Relaxed structures: C2/m Ni3Sn4(100) on R-3c Ga2O3(01-12)

4 cells of Ni3Sn4(100) on 3 of Ga2O3(01-12), with [001] along [2-1-10]; the film is strained by −1.3% and −4.1% in the plane and +2.5% along its normal. The learned potential PET-MAD placed the film on the substrate, for up to three pairs of terminations. DFT then relaxed up to 6 Å on each side of the interface, with the rest of the substrate held and the rest of the film rigid, and the same atoms of each slab alone.

The strained slab of C2/m Ni3Sn4(100) alone (24 Ni and 32 Sn atoms), relaxed in r2SCAN+rVV10:
56
Lattice="4.9855 0 0 0 15.9592 0 0 0 24" pbc="T T F"
Ni 3.688 2.511 6.596
Ni 3.688 6.501 6.596
Ni 3.688 10.491 6.596
Ni 3.688 14.481 6.596
Sn 4.964 0.516 7.207
Sn 4.964 4.506 7.207
Sn 4.964 8.496 7.207
Sn 4.964 12.486 7.207
Sn 2.009 2.51 8.342
Sn 2.009 6.5 8.342
Sn 2.009 10.49 8.342
Sn 2.009 14.48 8.342
Ni 4.481 2.51 9.059
Ni 4.481 6.5 9.059
Ni 4.481 10.49 9.059
Ni 4.481 14.48 9.059
Ni 0.94 0.515 9.713
Ni 0.94 4.505 9.713
Ni 0.94 8.495 9.713
Ni 0.94 12.485 9.713
Sn 3.402 0.515 10.312
Sn 3.402 4.505 10.312
Sn 3.402 8.495 10.312
Sn 3.402 12.485 10.312
Sn 0.626 2.51 11.462
Sn 0.626 6.5 11.462
Sn 0.626 10.489 11.462
Sn 0.626 14.479 11.462
Ni 1.964 0.514 12.344
Ni 1.964 4.504 12.344
Ni 1.964 8.494 12.344
Ni 1.964 12.484 12.344
Sn 3.28 2.511 13.26
Sn 3.28 6.501 13.26
Sn 3.28 10.491 13.26
Sn 3.28 14.481 13.26
Sn 0.543 0.517 14.412
Sn 0.543 4.507 14.412
Sn 0.543 8.497 14.412
Sn 0.543 12.486 14.412
Ni 3.011 0.518 14.904
Ni 3.011 4.508 14.904
Ni 3.011 8.497 14.904
Ni 3.011 12.487 14.904
Ni 4.452 2.513 15.657
Ni 4.452 6.502 15.657
Ni 4.452 10.492 15.657
Ni 4.452 14.482 15.657
Sn 1.909 2.512 16.452
Sn 1.909 6.502 16.452
Sn 1.909 10.492 16.452
Sn 1.909 14.482 16.452
Sn 4.092 0.522 17.417
Sn 4.092 4.512 17.417
Sn 4.092 8.502 17.417
Sn 4.092 12.491 17.417

The interface (60 Ga, 24 Ni, 90 O and 32 Sn atoms), relaxed in r2SCAN+rVV10:
206
Lattice="4.9855 0 0 0 15.9592 0 0 0 43.2" pbc="T T F"
O 1.763 0.865 6.999
O 0.734 3.525 7
O 1.763 6.185 6.999
O 0.734 8.844 7
O 1.763 11.505 6.999
O 0.734 14.164 7
Ga 2.32 2.64 7.425
Ga 0.178 5.299 7.424
Ga 2.32 7.96 7.425
Ga 0.178 10.618 7.424
Ga 2.32 13.28 7.425
Ga 0.178 15.938 7.424
O 4.029 1.434 7.989
O 3.454 4.095 7.988
O 4.029 6.754 7.989
O 3.454 9.415 7.988
O 4.029 12.073 7.989
O 3.454 14.734 7.988
Ga 2.539 0.275 8.8
Ga 4.943 2.933 8.8
Ga 2.539 5.594 8.8
Ga 4.943 8.253 8.8
Ga 2.539 10.914 8.8
Ga 4.943 13.573 8.8
O 1.713 2.186 9.232
O 0.785 4.846 9.231
O 1.713 7.506 9.232
O 0.785 10.166 9.231
O 1.713 12.826 9.232
O 0.785 15.485 9.231
O 3.261 0.429 10.585
O 4.22 3.087 10.585
O 3.261 5.749 10.585
O 4.22 8.406 10.585
O 3.261 11.069 10.585
O 4.22 13.726 10.585
Ga 2.491 2.326 10.957
Ga 0.003 4.985 10.954
Ga 2.491 7.646 10.957
Ga 0.003 10.305 10.954
Ga 2.491 12.966 10.957
Ga 0.003 15.625 10.954
O 0.98 1.133 11.713
O 1.513 3.793 11.713
O 0.98 6.453 11.713
O 1.513 9.113 11.713
O 0.98 11.773 11.713
O 1.513 14.432 11.713
Ga 0 2.605 12.478
Ga 2.493 5.265 12.478
Ga 0 7.925 12.478
Ga 2.493 10.585 12.478
Ga 0 13.245 12.478
Ga 2.493 15.904 12.478
O 3.249 1.842 12.815
O 4.229 4.502 12.815
O 3.249 7.162 12.815
O 4.229 9.822 12.815
O 3.249 12.481 12.815
O 4.229 15.141 12.815
O 1.736 0.101 14.242
O 0.756 2.76 14.242
O 1.736 5.42 14.242
O 0.756 8.08 14.242
O 1.736 10.74 14.242
O 0.756 13.4 14.242
Ga 2.493 1.997 14.58
Ga 0 4.657 14.58
Ga 2.493 7.317 14.58
Ga 0 9.977 14.58
Ga 2.493 12.637 14.58
Ga 0 15.297 14.58
O 4.005 0.809 15.344
O 3.473 3.469 15.344
O 4.005 6.129 15.344
O 3.473 8.789 15.344
O 4.005 11.449 15.344
O 3.473 14.109 15.344
Ga 0 2.281 16.108
Ga 2.493 4.941 16.108
Ga 0 7.601 16.108
Ga 2.493 10.261 16.108
Ga 0 12.921 16.108
Ga 2.493 15.581 16.108
O 1.736 1.518 16.446
O 0.756 4.178 16.446
O 1.736 6.838 16.446
O 0.756 9.498 16.446
O 1.736 12.158 16.446
O 0.756 14.818 16.446
O 4.229 2.437 17.873
O 3.249 5.097 17.873
O 4.229 7.756 17.873
O 3.249 10.416 17.873
O 4.229 13.076 17.873
O 3.249 15.736 17.873
Ga 2.493 1.674 18.211
Ga 0 4.333 18.211
Ga 2.493 6.993 18.211
Ga 0 9.653 18.211
Ga 2.493 12.313 18.211
Ga 0 14.973 18.211
O 0.978 0.485 18.975
O 1.513 3.147 18.97
O 0.985 5.804 18.98
O 1.508 8.46 18.972
O 0.978 11.116 18.973
O 1.51 13.779 18.973
Ga 0.004 1.965 19.74
Ga 2.495 4.606 19.742
Ga 0.01 7.273 19.74
Ga 2.486 9.93 19.725
Ga 4.985 12.582 19.748
Ga 2.486 15.248 19.726
O 3.252 1.202 20.046
O 4.234 3.864 20.084
O 3.261 6.519 20.065
O 4.218 9.167 20.071
O 3.247 11.81 20.074
O 4.219 14.489 20.062
O 0.768 2.146 21.491
O 1.755 4.782 21.511
O 0.784 7.453 21.512
O 1.714 10.052 21.493
O 0.765 12.732 21.494
O 1.717 15.431 21.484
Ga 2.506 1.369 21.791
Ga 2.532 6.637 21.827
Ga 4.938 9.345 21.828
Ga 2.507 11.976 21.845
Ga 4.937 14.655 21.825
Ga 0.004 4.044 21.859
O 4.021 0.238 22.539
O 3.445 2.846 22.587
O 4.051 5.543 22.59
O 3.464 8.16 22.598
O 4.038 10.812 22.616
O 3.445 13.459 22.551
Ga 0.103 7.007 23.349
Ga 2.366 9.562 23.301
Ga 2.371 14.921 23.301
Ga 0.029 1.697 23.359
Ga 0.088 12.313 23.422
Ga 2.43 4.283 23.464
O 0.651 14.194 23.641
O 1.767 0.932 23.68
O 1.794 6.165 23.714
O 1.799 11.452 23.693
O 0.651 3.555 23.751
O 0.733 8.772 23.861
Sn 2.744 1.888 25.326
Sn 3.937 14.757 25.333
Sn 3.206 6.48 25.395
Ni 4.121 4.065 25.491
Sn 3.359 11.006 25.455
Ni 4.588 8.685 25.751
Ni 4.867 0.961 26.208
Ni 4.86 12.722 26.337
Sn 1.022 6.863 27.13
Sn 1.087 10.694 27.143
Sn 1.287 14.8 27.113
Sn 0.866 2.974 27.224
Sn 3.337 4.768 28.058
Sn 3.389 8.761 28.113
Sn 3.355 0.834 28.282
Sn 3.331 12.758 28.276
Ni 0.836 0.824 28.82
Ni 0.82 4.874 28.828
Ni 0.884 8.799 28.826
Ni 0.836 12.784 28.815
Ni 2.24 2.838 29.565
Ni 2.276 6.787 29.551
Ni 2.265 10.776 29.63
Ni 2.26 14.796 29.657
Sn 4.735 6.819 30.142
Sn 4.748 14.778 30.142
Sn 4.734 2.849 30.182
Sn 4.747 10.767 30.152
Sn 1.942 0.819 31.324
Sn 1.942 4.809 31.324
Sn 1.942 8.799 31.324
Sn 1.942 12.789 31.324
Ni 3.28 2.814 32.184
Ni 3.28 6.804 32.184
Ni 3.28 10.794 32.184
Ni 3.28 14.784 32.184
Sn 4.611 0.819 33.079
Sn 4.611 4.809 33.079
Sn 4.611 8.799 33.079
Sn 4.611 12.789 33.079
Sn 1.939 2.816 34.359
Sn 1.939 6.805 34.359
Sn 1.939 10.795 34.359
Sn 1.939 14.785 34.359
Ni 4.412 2.814 34.701
Ni 4.412 6.804 34.701
Ni 4.412 10.793 34.701
Ni 4.412 14.783 34.701
Ni 0.847 0.82 35.432
Ni 0.847 4.81 35.432
Ni 0.847 8.8 35.432
Ni 0.847 12.79 35.432
Sn 3.387 0.821 36.223
Sn 3.387 4.811 36.223
Sn 3.387 8.8 36.223
Sn 3.387 12.79 36.223

The strained slab of C2/m Ni3Sn4(100) alone (24 Ni and 32 Sn atoms), relaxed in r2SCAN+rVV10:
56
Lattice="4.9855 0 0 0 15.9592 0 0 0 24" pbc="T T F"
Sn 3.675 2.792 6.519
Sn 3.675 6.782 6.519
Sn 3.675 10.772 6.519
Sn 3.675 14.762 6.519
Ni 4.855 0.797 7.51
Ni 4.855 4.787 7.51
Ni 4.855 8.777 7.51
Ni 4.855 12.767 7.51
Sn 1.313 2.792 8.294
Sn 1.313 6.782 8.294
Sn 1.313 10.772 8.294
Sn 1.313 14.762 8.294
Sn 3.414 0.797 9.485
Sn 3.414 4.787 9.485
Sn 3.414 8.777 9.485
Sn 3.414 12.767 9.485
Ni 0.927 0.797 10.005
Ni 0.927 4.787 10.005
Ni 0.927 8.777 10.005
Ni 0.927 12.767 10.005
Ni 2.323 2.792 10.884
Ni 2.323 6.782 10.884
Ni 2.323 10.772 10.884
Ni 2.323 14.762 10.884
Sn 4.821 2.792 11.372
Sn 4.821 6.782 11.372
Sn 4.821 10.772 11.372
Sn 4.821 14.762 11.372
Sn 2.013 0.797 12.561
Sn 2.013 4.787 12.561
Sn 2.013 8.777 12.561
Sn 2.013 12.767 12.561
Ni 3.351 2.792 13.421
Ni 3.351 6.782 13.421
Ni 3.351 10.772 13.421
Ni 3.351 14.762 13.421
Sn 4.682 0.797 14.316
Sn 4.682 4.787 14.316
Sn 4.682 8.777 14.316
Sn 4.682 12.767 14.316
Sn 2.01 2.794 15.596
Sn 2.01 6.784 15.596
Sn 2.01 10.773 15.596
Sn 2.01 14.763 15.596
Ni 4.483 2.792 15.938
Ni 4.483 6.782 15.938
Ni 4.483 10.772 15.938
Ni 4.483 14.761 15.938
Ni 0.918 0.798 16.669
Ni 0.918 4.788 16.669
Ni 0.918 8.778 16.669
Ni 0.918 12.768 16.669
Sn 3.458 0.799 17.46
Sn 3.458 4.789 17.46
Sn 3.458 8.778 17.46
Sn 3.458 12.768 17.46

The interface (60 Ga, 24 Ni, 90 O and 32 Sn atoms), relaxed in r2SCAN+rVV10:
206
Lattice="4.9855 0 0 0 15.9592 0 0 0 43.2" pbc="T T F"
O 1.763 0.865 6.824
O 0.734 3.525 6.824
O 1.763 6.185 6.824
O 0.734 8.844 6.824
O 1.763 11.505 6.824
O 0.734 14.164 6.824
Ga 2.32 2.64 7.249
Ga 0.178 5.299 7.249
Ga 2.32 7.96 7.249
Ga 0.178 10.618 7.249
Ga 2.32 13.28 7.249
Ga 0.178 15.938 7.249
O 4.029 1.434 7.813
O 3.454 4.095 7.813
O 4.029 6.754 7.813
O 3.454 9.415 7.813
O 4.029 12.073 7.813
O 3.454 14.734 7.813
Ga 2.539 0.275 8.625
Ga 4.943 2.933 8.624
Ga 2.539 5.594 8.625
Ga 4.943 8.253 8.624
Ga 2.539 10.914 8.625
Ga 4.943 13.573 8.624
O 1.713 2.186 9.056
O 0.785 4.846 9.055
O 1.713 7.506 9.056
O 0.785 10.166 9.055
O 1.713 12.826 9.056
O 0.785 15.485 9.055
O 3.261 0.429 10.41
O 4.22 3.087 10.409
O 3.261 5.749 10.41
O 4.22 8.406 10.409
O 3.261 11.069 10.41
O 4.22 13.726 10.409
Ga 2.491 2.326 10.781
Ga 0.003 4.985 10.779
Ga 2.491 7.646 10.781
Ga 0.003 10.305 10.779
Ga 2.491 12.966 10.781
Ga 0.003 15.625 10.779
O 0.98 1.133 11.538
O 1.513 3.793 11.538
O 0.98 6.453 11.538
O 1.513 9.113 11.538
O 0.98 11.773 11.538
O 1.513 14.432 11.538
Ga 0 2.605 12.302
Ga 2.493 5.265 12.302
Ga 0 7.925 12.302
Ga 2.493 10.585 12.302
Ga 0 13.245 12.302
Ga 2.493 15.904 12.302
O 3.249 1.842 12.64
O 4.229 4.502 12.64
O 3.249 7.162 12.64
O 4.229 9.822 12.64
O 3.249 12.481 12.64
O 4.229 15.141 12.64
O 1.736 0.101 14.067
O 0.756 2.76 14.067
O 1.736 5.42 14.067
O 0.756 8.08 14.067
O 1.736 10.74 14.067
O 0.756 13.4 14.067
Ga 2.493 1.997 14.405
Ga 0 4.657 14.405
Ga 2.493 7.317 14.405
Ga 0 9.977 14.405
Ga 2.493 12.637 14.405
Ga 0 15.297 14.405
O 4.005 0.809 15.169
O 3.473 3.469 15.169
O 4.005 6.129 15.169
O 3.473 8.789 15.169
O 4.005 11.449 15.169
O 3.473 14.109 15.169
Ga 0 2.281 15.933
Ga 2.493 4.941 15.933
Ga 0 7.601 15.933
Ga 2.493 10.261 15.933
Ga 0 12.921 15.933
Ga 2.493 15.581 15.933
O 1.736 1.518 16.27
O 0.756 4.178 16.27
O 1.736 6.838 16.27
O 0.756 9.498 16.27
O 1.736 12.158 16.27
O 0.756 14.818 16.27
O 4.229 2.437 17.698
O 3.249 5.097 17.698
O 4.229 7.756 17.698
O 3.249 10.416 17.698
O 4.229 13.076 17.698
O 3.249 15.736 17.698
Ga 2.493 1.674 18.035
Ga 0 4.333 18.035
Ga 2.493 6.993 18.035
Ga 0 9.653 18.035
Ga 2.493 12.313 18.035
Ga 0 14.973 18.035
O 0.98 0.499 18.746
O 1.508 3.151 18.785
O 0.981 5.805 18.806
O 1.521 8.453 18.795
O 0.968 11.127 18.754
O 1.51 13.778 18.764
Ga 4.984 1.93 19.533
Ga 2.487 4.608 19.547
Ga 4.967 12.579 19.531
Ga 2.505 15.226 19.524
Ga 0.003 7.291 19.565
Ga 2.509 9.936 19.551
O 3.266 1.199 19.915
O 4.215 3.857 19.905
O 3.262 6.5 19.942
O 4.242 9.15 19.947
O 3.245 11.829 19.915
O 4.24 14.489 19.903
O 1.722 10.119 21.234
O 1.741 15.412 21.202
O 0.774 2.104 21.279
O 1.721 4.726 21.319
O 0.78 7.388 21.326
O 0.738 12.73 21.272
Ga 4.965 3.963 21.648
Ga 0.086 14.682 21.628
Ga 2.496 1.195 21.7
Ga 2.509 6.67 21.689
Ga 0.093 9.382 21.704
Ga 2.425 11.871 21.71
O 4.009 0.081 22.492
O 3.526 2.755 22.502
O 3.997 5.401 22.518
O 3.921 10.727 22.504
O 3.392 13.353 22.532
O 3.513 8.049 22.57
Ga 0.088 1.553 23.03
Ga 4.929 12.342 23.01
Ga 2.452 4.254 23.081
Ga 0.053 6.989 23.12
O 0.766 14.126 23.424
O 1.727 0.758 23.463
O 0.869 8.811 23.492
O 0.872 3.361 23.594
O 1.68 6.036 23.556
O 1.418 11.437 23.624
Ga 2.647 14.901 23.615
Ga 2.784 9.493 23.651
Sn 0.678 10.248 25.289
Sn 0.579 14.338 25.518
Sn 0.875 2.498 25.625
Sn 0.912 6.273 25.694
Ni 3.243 10.211 25.919
Ni 3.124 14.343 25.965
Ni 3.374 2.4 26.25
Ni 3.425 6.34 26.275
Ni 4.743 0.393 26.916
Ni 4.656 12.293 26.855
Ni 4.781 8.328 26.995
Ni 4.814 4.364 27.055
Sn 2.171 12.257 27.152
Sn 2.248 0.352 27.286
Sn 2.278 8.363 27.326
Sn 2.334 4.364 27.439
Sn 4.431 10.344 28.544
Sn 4.378 14.298 28.535
Sn 4.482 2.336 28.667
Sn 4.491 6.362 28.699
Ni 0.818 0.315 29.407
Ni 0.851 8.376 29.441
Ni 0.807 12.327 29.364
Ni 0.861 4.34 29.486
Sn 2.169 10.359 30.325
Sn 2.146 14.301 30.324
Sn 2.164 2.321 30.35
Sn 2.169 6.357 30.357
Sn 4.362 0.357 31.489
Sn 4.362 4.347 31.489
Sn 4.362 8.337 31.489
Sn 4.362 12.326 31.489
Ni 1.871 0.354 32.022
Ni 1.871 4.343 32.022
Ni 1.871 8.333 32.022
Ni 1.871 12.323 32.022
Ni 3.29 2.35 32.84
Ni 3.29 6.34 32.84
Ni 3.29 10.33 32.84
Ni 3.29 14.32 32.84
Sn 0.796 2.35 33.405
Sn 0.796 6.34 33.405
Sn 0.796 10.33 33.405
Sn 0.796 14.32 33.405
Sn 2.908 0.354 34.606
Sn 2.908 4.344 34.606
Sn 2.908 8.334 34.606
Sn 2.908 12.324 34.606
Ni 4.324 2.349 35.345
Ni 4.324 6.339 35.345
Ni 4.324 10.329 35.345
Ni 4.324 14.319 35.345
Sn 0.512 0.353 36.347
Sn 0.512 4.343 36.347
Sn 0.512 8.333 36.347
Sn 0.512 12.323 36.347

The strained slab of C2/m Ni3Sn4(100) alone (24 Ni and 32 Sn atoms), relaxed in r2SCAN+rVV10:
56
Lattice="4.9855 0 0 0 15.9592 0 0 0 24" pbc="T T F"
Sn 0.814 2.304 6.567
Sn 0.814 6.294 6.566
Sn 0.814 10.284 6.567
Sn 0.814 14.274 6.566
Ni 3.347 2.304 7.306
Ni 3.347 6.294 7.306
Ni 3.347 10.284 7.306
Ni 3.347 14.274 7.306
Ni 4.77 0.31 8.053
Ni 4.771 4.3 8.053
Ni 4.77 8.289 8.053
Ni 4.77 12.279 8.053
Sn 2.261 0.309 8.41
Sn 2.262 4.299 8.41
Sn 2.261 8.289 8.41
Sn 2.261 12.279 8.409
Sn 4.54 2.304 9.696
Sn 4.54 6.294 9.696
Sn 4.54 10.284 9.696
Sn 4.54 14.274 9.696
Ni 0.897 0.309 10.565
Ni 0.897 4.299 10.565
Ni 0.897 8.289 10.566
Ni 0.897 12.279 10.565
Sn 2.241 2.304 11.439
Sn 2.241 6.294 11.439
Sn 2.241 10.284 11.439
Sn 2.241 14.273 11.439
Sn 4.424 0.311 12.605
Sn 4.424 4.301 12.605
Sn 4.424 8.291 12.605
Sn 4.424 12.28 12.605
Ni 1.932 0.307 13.138
Ni 1.932 4.297 13.138
Ni 1.932 8.287 13.138
Ni 1.932 12.277 13.138
Ni 3.352 2.304 13.956
Ni 3.352 6.294 13.956
Ni 3.352 10.284 13.956
Ni 3.352 14.274 13.956
Sn 0.857 2.304 14.521
Sn 0.857 6.294 14.521
Sn 0.857 10.284 14.521
Sn 0.857 14.274 14.521
Sn 2.97 0.308 15.721
Sn 2.97 4.298 15.721
Sn 2.97 8.288 15.721
Sn 2.97 12.278 15.721
Ni 4.386 2.303 16.461
Ni 4.386 6.293 16.461
Ni 4.386 10.283 16.461
Ni 4.386 14.273 16.461
Sn 0.573 0.307 17.462
Sn 0.573 4.297 17.462
Sn 0.573 8.287 17.462
Sn 0.573 12.277 17.462
